Relaxed structures from a DFT study of Ni on Ge's site at the 30° Shockley partial in Ge (Fd-3m)

They can include metastable forms and reference structures, such as a clean host or a free molecule. Learned potentials proposed many of the starting structures, and made any amorphous part.

The defect in the dipole's cell (Ge575Ni, charge +2), relaxed in r2SCAN:
576
Lattice="21.4749 -19.7064 0.976 20.3655 19.7064 -0.8394 0 0 16.0607" pbc="T T T"
Ge 12.51 9.43 -0.33
Ge 28.772 10.248 -0.294
Ge 17.221 6.144 -0.162
Ge 26.499 6.947 -0.203
Ge 19.522 9.415 -0.152
Ge 26.474 9.403 -0.209
Ge 14.85 10.236 -0.212
Ge 21.843 10.229 -0.154
Ge 14.873 12.706 -0.188
Ge 24.166 13.509 -0.155
Ge 21.946 2.856 -0.053
Ge 17.279 3.685 -0.092
Ge 24.252 3.675 -0.086
Ge 24.191 6.132 -0.142
Ge 19.544 6.954 -0.137
Ge 21.85 12.69 -0.121
Ge 17.213 13.515 -0.127
Ge 24.205 15.969 -0.081
Ge 17.275 15.978 -0.046
Ge 19.613 16.805 -0.029
Ge 19.756 -0.418 0.089
Ge 15.199 0.407 0.077
Ge 22.06 0.398 0.066
Ge 19.893 -2.875 0.2
Ge 12.933 -0.427 0.155
Ge 12.97 -2.899 0.286
Ge 26.879 -2.882 0.286
Ge 29.332 -6.946 0.444
Ge 10.746 -6.301 0.453
Ge 10.739 -3.893 0.455
Ge 31.657 -3.594 0.489
Ge 8.409 -7.024 0.574
Ge 31.661 -6.091 0.552
Ge 6.14 -2.893 0.692
Ge 34.026 -2.844 0.893
Ge 6.204 -0.406 0.869
Ge 3.945 0.43 0.971
Ge 41.275 -0.427 1.102
Ge 38.983 0.413 1.16
Ge 4.232 2.888 1.204
Ge 34.242 -0.394 1.338
Ge 6.6 3.691 1.282
Ge 6.648 6.159 1.375
Ge 34.551 3.758 1.482
Ge 34.58 6.198 1.532
Ge 8.996 6.943 1.588
Ge 29.959 6.992 1.649
Ge 32.247 2.977 1.688
Ge 29.943 9.437 1.68
Ge 11.345 10.27 1.653
Ge 9.598 -0.649 1.791
Ge 11.433 2.814 1.756
Ge 27.733 3.637 1.808
Ge 13.753 3.675 1.836
Ge 13.709 6.141 1.752
Ge 27.678 6.111 1.775
Ge 16.039 6.957 1.83
Ge 16.025 9.422 1.809
Ge 25.313 10.22 1.806
Ge 25.312 12.674 1.835
Ge 18.457 2.862 1.94
Ge 25.424 2.851 1.92
Ge 20.772 3.675 1.942
Ge 20.711 6.134 1.881
Ge 23.026 6.948 1.864
Ge 23 9.406 1.852
Ge 18.355 10.234 1.852
Ge 18.371 12.697 1.884
Ge 20.697 13.514 1.894
Ge 23.072 16.805 1.948
Ge 30.055 -0.421 1.995
Ge 25.542 0.397 2.048
Ge 20.751 15.975 1.975
Ge 16.288 -0.418 2.136
Ge 23.246 -0.427 2.073
Ge 11.748 0.387 2.136
Ge 18.591 0.405 2.095
Ge 18.755 -16.821 2.188
Ge 21.078 -15.991 2.167
Ge 21.068 -3.694 2.219
Ge 16.422 -2.876 2.23
Ge 23.383 -2.882 2.228
Ge 21.136 -13.53 2.252
Ge 16.521 -12.694 2.303
Ge 23.462 -12.712 2.269
Ge 16.524 -10.242 2.332
Ge 23.482 -10.248 2.305
Ge 18.836 -9.425 2.297
Ge 18.813 -6.967 2.285
Ge 25.801 -6.97 2.337
Ge 14.172 -6.167 2.345
Ge 21.127 -6.153 2.278
Ge 14.127 -3.711 2.292
Ge 28.089 -3.684 2.336
Ge 32.208 0.622 2.341
Ge 11.895 -9.468 2.446
Ge 25.81 -9.435 2.355
Ge 28.128 -6.149 2.424
Ge 9.581 -3.006 2.429
Ge 30.415 -2.832 2.437
Ge 30.492 -10.276 2.522
Ge 11.88 -7.026 2.472
Ge 32.841 -6.951 2.59
Ge 7.253 -6.217 2.599
Ge 7.276 -3.777 2.648
Ge 35.189 -6.167 2.788
Ge 7.574 0.38 2.798
Ge 35.238 -3.7 2.876
Ge 37.603 -2.9 2.947
Ge 2.827 -0.426 2.969
Ge 0.54 0.415 3.03
Ge 37.88 -0.441 3.167
Ge 35.62 0.396 3.26
Ge 7.8 2.828 3.273
Ge 35.692 2.88 3.437
Ge 10.174 6.085 3.631
Ge 33.427 7.007 3.557
Ge 10.171 3.588 3.689
Ge 31.097 3.873 3.663
Ge 31.091 6.281 3.674
Ge 12.508 6.942 3.734
Ge 12.512 9.426 3.691
Ge 28.789 10.233 3.716
Ge 28.867 2.874 3.843
Ge 26.512 6.944 3.795
Ge 26.482 9.403 3.796
Ge 14.849 10.239 3.806
Ge 14.87 12.71 3.834
Ge 14.948 2.859 3.889
Ge 17.273 3.677 3.928
Ge 24.259 3.675 3.926
Ge 17.215 6.139 3.856
Ge 24.201 6.133 3.868
Ge 19.54 6.951 3.881
Ge 19.521 9.414 3.863
Ge 21.842 10.229 3.862
Ge 21.856 12.692 3.893
Ge 17.209 13.515 3.896
Ge 24.174 13.511 3.858
Ge 24.226 15.973 3.929
Ge 28.904 0.404 3.99
Ge 21.952 2.857 3.958
Ge 17.267 15.977 3.983
Ge 19.602 16.804 3.995
Ge 19.79 -0.416 4.096
Ge 26.638 -0.423 4.099
Ge 15.08 0.405 4.128
Ge 22.088 0.4 4.076
Ge 22.217 -16.819 4.171
Ge 17.627 -15.984 4.218
Ge 24.555 -15.988 4.193
Ge 17.594 -3.695 4.238
Ge 19.899 -2.874 4.215
Ge 12.769 -0.452 4.234
Ge 17.669 -13.526 4.293
Ge 24.62 -13.525 4.281
Ge 19.984 -12.706 4.267
Ge 26.959 -12.714 4.348
Ge 19.995 -10.244 4.302
Ge 15.367 -9.425 4.348
Ge 22.315 -9.43 4.309
Ge 15.345 -6.973 4.342
Ge 22.295 -6.969 4.296
Ge 17.652 -6.152 4.293
Ge 24.617 -6.159 4.328
Ge 24.563 -3.698 4.26
Ge 12.972 -2.9 4.308
Ge 26.879 -2.872 4.303
Ge 13.067 -10.267 4.425
Ge 26.987 -10.243 4.377
Ge 29.325 -9.431 4.502
Ge 29.334 -6.949 4.456
Ge 10.701 -6.174 4.476
Ge 10.682 -3.709 4.486
Ge 31.685 -3.609 4.504
Ge 8.406 -7.023 4.588
Ge 31.673 -6.099 4.559
Ge 6.183 -2.924 4.699
Ge 6.397 -0.455 4.818
Ge 34.074 -2.861 4.881
Ge 4.09 0.408 4.938
Ge 32.299 0.631 4.911
Ge 34.44 -0.425 5.242
Ge 41.226 -0.429 5.163
Ge 38.941 0.413 5.235
Ge 4.254 2.878 5.208
Ge 6.614 3.682 5.277
Ge 6.657 6.153 5.38
Ge 34.582 3.774 5.461
Ge 34.591 6.211 5.541
Ge 32.287 2.986 5.575
Ge 9.001 6.943 5.598
Ge 29.953 7.02 5.716
Ge 29.942 9.456 5.722
Ge 11.343 10.276 5.671
Ge 11.402 2.798 5.787
Ge 27.705 3.703 5.844
Ge 13.697 6.133 5.775
Ge 27.662 6.156 5.81
Ge 16.031 6.95 5.848
Ge 16.022 9.417 5.824
Ge 25.314 10.213 5.817
Ge 30.262 -0.374 5.915
Ge 25.414 2.863 5.946
Ge 13.735 3.659 5.859
Ge 20.717 6.134 5.894
Ge 23.032 6.946 5.877
Ge 23.002 9.404 5.865
Ge 18.354 10.229 5.868
Ge 18.374 12.693 5.899
Ge 25.309 12.668 5.854
Ge 20.7 13.513 5.908
Ge 18.466 2.862 5.954
Ge 20.78 3.675 5.957
Ge 20.759 15.975 5.985
Ge 23.083 16.805 5.956
Ge 16.33 -0.418 6.109
Ge 23.224 -0.421 6.117
Ge 18.626 0.407 6.089
Ge 25.511 0.407 6.097
Ge 18.751 -16.819 6.213
Ge 21.074 -15.987 6.191
Ge 21.069 -3.691 6.238
Ge 16.43 -2.875 6.238
Ge 23.382 -2.877 6.247
Ge 21.136 -13.525 6.271
Ge 16.531 -12.685 6.312
Ge 23.461 -12.703 6.287
Ge 16.528 -10.234 6.348
Ge 23.485 -10.239 6.322
Ge 18.84 -9.42 6.314
Ge 18.814 -6.963 6.306
Ge 21.128 -6.15 6.297
Ge 14.135 -3.711 6.313
Ge 28.105 -3.66 6.349
Ge 11.577 0.363 6.258
Ge 11.898 -9.462 6.436
Ge 25.815 -9.425 6.372
Ge 11.886 -7.025 6.437
Ge 25.81 -6.957 6.351
Ge 14.18 -6.166 6.354
Ge 28.142 -6.132 6.433
Ge 30.438 -2.802 6.422
Ge 30.492 -10.276 6.537
Ge 32.834 -6.946 6.612
Ge 7.247 -6.225 6.62
Ge 9.549 -2.996 6.576
Ge 7.254 -3.786 6.697
Ge 35.18 -6.161 6.812
Ge 35.222 -3.693 6.909
Ge 2.892 -0.425 6.934
Ge 7.391 0.418 6.92
Ge 37.581 -2.889 6.971
Ge 0.601 0.415 7.01
Ge 37.748 -0.42 7.225
Ge 9.53 -0.643 7.25
Ge 35.454 0.449 7.328
Ge 7.764 2.851 7.308
Ge 35.654 2.916 7.459
Ge 33.434 7.015 7.57
Ge 10.153 3.597 7.712
Ge 31.156 3.717 7.654
Ge 10.165 6.092 7.651
Ge 31.137 6.174 7.675
Ge 12.506 9.439 7.71
Ge 28.773 10.252 7.736
Ge 28.871 2.897 7.842
Ge 12.501 6.951 7.754
Ge 26.497 6.962 7.824
Ge 26.473 9.413 7.82
Ge 14.849 10.238 7.821
Ge 14.872 12.708 7.847
Ge 29.066 0.45 7.922
Ge 14.964 2.858 7.9
Ge 17.281 3.685 7.941
Ge 17.223 6.145 7.87
Ge 24.193 6.135 7.891
Ge 19.546 6.954 7.895
Ge 19.524 9.415 7.879
Ge 21.844 10.228 7.878
Ge 21.851 12.69 7.91
Ge 17.212 13.516 7.906
Ge 24.167 13.506 7.876
Ge 21.95 2.857 7.982
Ge 24.254 3.677 7.951
Ge 17.274 15.979 7.989
Ge 24.206 15.967 7.95
Ge 19.613 16.806 8.005
Ge 19.768 -0.415 8.135
Ge 26.768 -0.405 8.069
Ge 15.2 0.408 8.111
Ge 22.078 0.401 8.12
Ge 22.233 -16.818 8.18
Ge 17.611 -15.984 8.237
Ge 24.569 -15.99 8.198
Ge 19.899 -2.872 8.235
Ge 12.933 -0.426 8.187
Ge 17.664 -13.523 8.31
Ge 24.628 -13.525 8.291
Ge 19.982 -12.704 8.285
Ge 19.999 -10.242 8.319
Ge 22.319 -9.424 8.325
Ge 22.306 -6.961 8.311
Ge 17.645 -6.147 8.311
Ge 24.628 -6.146 8.343
Ge 17.592 -3.689 8.257
Ge 24.578 -3.684 8.274
Ge 12.97 -2.897 8.317
Ge 26.901 -2.859 8.321
Ge 26.966 -12.719 8.358
Ge 13.053 -10.244 8.441
Ge 26.989 -10.245 8.391
Ge 15.364 -9.426 8.365
Ge 15.337 -6.974 8.361
Ge 29.325 -9.425 8.516
Ge 29.329 -6.939 8.474
Ge 10.748 -6.3 8.483
Ge 10.739 -3.892 8.485
Ge 31.662 -3.579 8.524
Ge 8.41 -7.021 8.604
Ge 31.66 -6.076 8.577
Ge 6.14 -2.895 8.723
Ge 34.038 -2.833 8.908
Ge 6.204 -0.408 8.901
Ge 3.944 0.43 9.005
Ge 41.276 -0.427 9.145
Ge 38.985 0.414 9.207
Ge 4.233 2.889 9.236
Ge 34.276 -0.383 9.329
Ge 6.601 3.693 9.313
Ge 6.649 6.162 9.407
Ge 34.564 3.776 9.506
Ge 34.589 6.213 9.56
Ge 8.997 6.949 9.619
Ge 32.256 3.024 9.705
Ge 29.965 7.011 9.688
Ge 29.947 9.451 9.715
Ge 11.336 10.296 9.692
Ge 9.598 -0.65 9.82
Ge 11.434 2.815 9.786
Ge 13.709 6.143 9.783
Ge 27.673 6.162 9.82
Ge 16.025 9.425 9.841
Ge 25.315 10.219 9.84
Ge 13.753 3.676 9.867
Ge 27.719 3.71 9.855
Ge 20.714 6.135 9.913
Ge 23.028 6.949 9.899
Ge 16.039 6.96 9.861
Ge 23.002 9.406 9.883
Ge 18.355 10.235 9.883
Ge 18.371 12.699 9.917
Ge 25.314 12.673 9.868
Ge 20.697 13.514 9.926
Ge 30.09 -0.355 10.013
Ge 18.461 2.862 9.972
Ge 25.435 2.864 9.961
Ge 20.775 3.676 9.977
Ge 20.751 15.975 10.007
Ge 23.072 16.803 9.98
Ge 23.311 -0.411 10.125
Ge 18.593 0.407 10.13
Ge 25.636 0.412 10.103
Ge 18.76 -16.819 10.22
Ge 21.082 -15.989 10.199
Ge 16.29 -0.417 10.169
Ge 11.746 0.388 10.167
Ge 21.139 -13.527 10.284
Ge 16.53 -12.684 10.332
Ge 23.465 -12.707 10.3
Ge 23.486 -10.241 10.337
Ge 18.843 -9.416 10.327
Ge 18.822 -6.959 10.317
Ge 21.137 -6.143 10.31
Ge 14.129 -3.708 10.323
Ge 21.084 -3.683 10.252
Ge 16.424 -2.874 10.261
Ge 23.403 -2.868 10.266
Ge 32.255 0.662 10.269
Ge 16.531 -10.233 10.363
Ge 25.815 -9.425 10.386
Ge 25.809 -6.958 10.368
Ge 14.175 -6.163 10.377
Ge 28.102 -3.66 10.376
Ge 11.899 -9.459 10.48
Ge 11.883 -7.02 10.504
Ge 28.135 -6.13 10.455
Ge 9.581 -3.007 10.459
Ge 30.414 -2.777 10.46
Ge 30.491 -10.268 10.554
Ge 32.823 -6.91 10.636
Ge 7.254 -6.219 10.631
Ge 7.276 -3.778 10.679
Ge 35.181 -6.157 10.819
Ge 7.576 0.38 10.828
Ge 35.224 -3.692 10.908
Ge 37.593 -2.897 10.979
Ge 2.827 -0.428 11.004
Ge 0.539 0.415 11.068
Ge 37.855 -0.44 11.211
Ge 35.583 0.395 11.3
Ge 7.801 2.828 11.303
Ge 35.687 2.876 11.461
Ge 33.438 7.016 11.588
Ge 10.172 3.589 11.719
Ge 31.114 3.892 11.7
Ge 10.175 6.088 11.66
Ge 31.107 6.296 11.709
Ge 12.509 9.434 11.718
Ge 12.508 6.946 11.762
Ge 26.512 6.952 11.845
Ge 26.482 9.409 11.838
Ge 14.847 10.245 11.835
Ge 28.79 10.233 11.753
Ge 14.948 2.857 11.918
Ge 28.882 2.921 11.856
Ge 17.216 6.14 11.886
Ge 24.202 6.133 11.903
Ge 19.54 6.952 11.911
Ge 19.522 9.414 11.893
Ge 21.843 10.23 11.893
Ge 14.864 12.717 11.865
Ge 21.857 12.692 11.923
Ge 17.206 13.517 11.926
Ge 24.176 13.51 11.89
Ge 21.958 2.859 11.992
Ge 17.272 3.678 11.957
Ge 24.265 3.675 11.965
Ge 17.259 15.98 12.014
Ge 24.227 15.972 11.96
Ge 19.597 16.805 12.026
Ge 19.805 -0.414 12.125
Ge 22.109 0.403 12.107
Ge 29.12 0.48 12.115
Ge 22.217 -16.818 12.204
Ge 17.624 -15.986 12.246
Ge 24.556 -15.986 12.225
Ge 19.903 -2.871 12.245
Ge 26.8 -0.387 12.179
Ge 15.076 0.404 12.157
Ge 17.669 -13.527 12.324
Ge 24.622 -13.522 12.313
Ge 19.984 -12.703 12.298
Ge 19.999 -10.241 12.333
Ge 22.32 -9.421 12.34
Ge 22.307 -6.958 12.328
Ge 17.655 -6.149 12.324
Ge 17.598 -3.693 12.268
Ge 24.593 -3.676 12.296
Ge 12.971 -2.9 12.339
Ge 12.767 -0.452 12.263
Ge 26.96 -12.709 12.379
Ge 26.989 -10.236 12.408
Ge 15.371 -9.42 12.379
Ge 15.349 -6.97 12.373
Ge 24.632 -6.14 12.361
Ge 26.92 -2.844 12.362
Ge 13.074 -10.26 12.457
Ge 29.326 -9.42 12.534
Ge 29.335 -6.932 12.491
Ge 10.701 -6.173 12.508
Ge 10.682 -3.709 12.518
Ge 8.407 -7.023 12.623
Ge 31.648 -6.029 12.61
Ge 31.637 -3.495 12.59
Ge 6.185 -2.925 12.729
Ge 6.4 -0.456 12.848
Ge 32.113 0.526 12.803
Ge 34.058 -2.851 12.917
Ge 4.094 0.408 12.968
Ge 41.214 -0.429 13.198
Ge 4.255 2.878 13.239
Ge 34.338 -0.414 13.268
Ge 38.922 0.413 13.272
Ge 6.615 3.683 13.308
Ge 6.657 6.155 13.41
Ge 34.552 3.733 13.483
Ge 32.262 2.886 13.589
Ge 34.576 6.181 13.57
Ge 9.002 6.944 13.628
Ge 11.34 10.282 13.697
Ge 11.402 2.798 13.816
Ge 13.697 6.13 13.801
Ge 29.958 7.007 13.754
Ge 29.944 9.447 13.757
Ge 13.735 3.657 13.886
Ge 27.727 3.675 13.888
Ge 20.715 6.135 13.924
Ge 27.671 6.137 13.851
Ge 23.03 6.947 13.908
Ge 16.031 6.951 13.876
Ge 16.022 9.418 13.852
Ge 23.001 9.404 13.896
Ge 18.354 10.229 13.897
Ge 25.313 10.216 13.854
Ge 18.374 12.692 13.927
Ge 25.308 12.669 13.888
Ge 20.701 13.512 13.937
Ni 30.285 -0.321 13.951
Ge 18.464 2.863 13.982
Ge 25.428 2.856 13.98
Ge 20.777 3.676 13.986
Ge 20.759 15.974 14.013
Ge 23.083 16.805 13.985
Ge 16.327 -0.419 14.134
Ge 23.251 -0.422 14.142
Ge 18.62 0.407 14.109
Ge 25.553 0.399 14.133
Ge 18.745 -16.819 14.245
Ge 21.07 -15.986 14.222
Ge 21.135 -13.524 14.301
Ge 16.517 -12.702 14.343
Ge 23.462 -12.699 14.318
Ge 18.834 -9.427 14.345
Ge 18.812 -6.968 14.335
Ge 21.127 -6.152 14.327
Ge 14.134 -3.713 14.343
Ge 21.071 -3.692 14.266
Ge 16.428 -2.876 14.266
Ge 23.385 -2.878 14.277
Ge 11.576 0.362 14.288
Ge 16.522 -10.246 14.378
Ge 23.489 -10.233 14.352
Ge 25.821 -9.412 14.403
Ge 25.823 -6.94 14.385
Ge 14.179 -6.168 14.384
Ge 28.17 -3.617 14.396
Ge 11.898 -9.466 14.468
Ge 11.886 -7.028 14.469
Ge 28.159 -6.103 14.471
Ge 30.492 -10.274 14.566
Ge 32.825 -6.932 14.635
Ge 9.549 -2.995 14.607
Ge 30.453 -2.56 14.558
Ge 7.246 -6.224 14.652
Ge 7.255 -3.786 14.729
Ge 35.173 -6.155 14.844
Ge 35.21 -3.685 14.942
Ge 7.392 0.418 14.95
Ge 37.57 -2.889 15.003
Ge 2.894 -0.425 14.96
Ge 0.603 0.415 15.035
Ge 9.53 -0.643 15.282
Ge 37.702 -0.418 15.252
Ge 7.765 2.851 15.337
Ge 35.383 0.445 15.361
Ge 35.637 2.906 15.491
Ge 33.423 6.991 15.599
Ge 10.154 3.596 15.741
Ge 31.147 3.648 15.675
Ge 10.165 6.09 15.68
Ge 31.133 6.125 15.707
Ge 28.891 2.748 15.848
Ge 12.503 6.944 15.778
Ge 29.099 0.232 15.856
Ge 14.962 2.857 15.929
Ge 26.752 -0.431 16.136
Ge 22.231 -16.818 16.209
Ge 24.568 -15.99 16.228
Ge 17.598 -15.991 16.268
Ge 17.657 -13.531 16.341
Ge 24.627 -13.526 16.32
Ge 19.975 -12.71 16.315
Ge 19.994 -10.249 16.348
Ge 22.298 -6.972 16.341
Ge 17.64 -6.153 16.34
Ge 17.587 -3.694 16.284
Ge 24.564 -3.704 16.303
Ge 26.966 -12.72 16.387
Ge 26.989 -10.246 16.42
Ge 15.358 -9.437 16.395
Ge 22.313 -9.432 16.355
Ge 15.333 -6.982 16.39
Ge 24.619 -6.16 16.373
Ge 13.047 -10.262 16.471
Ge 29.325 -9.432 16.547
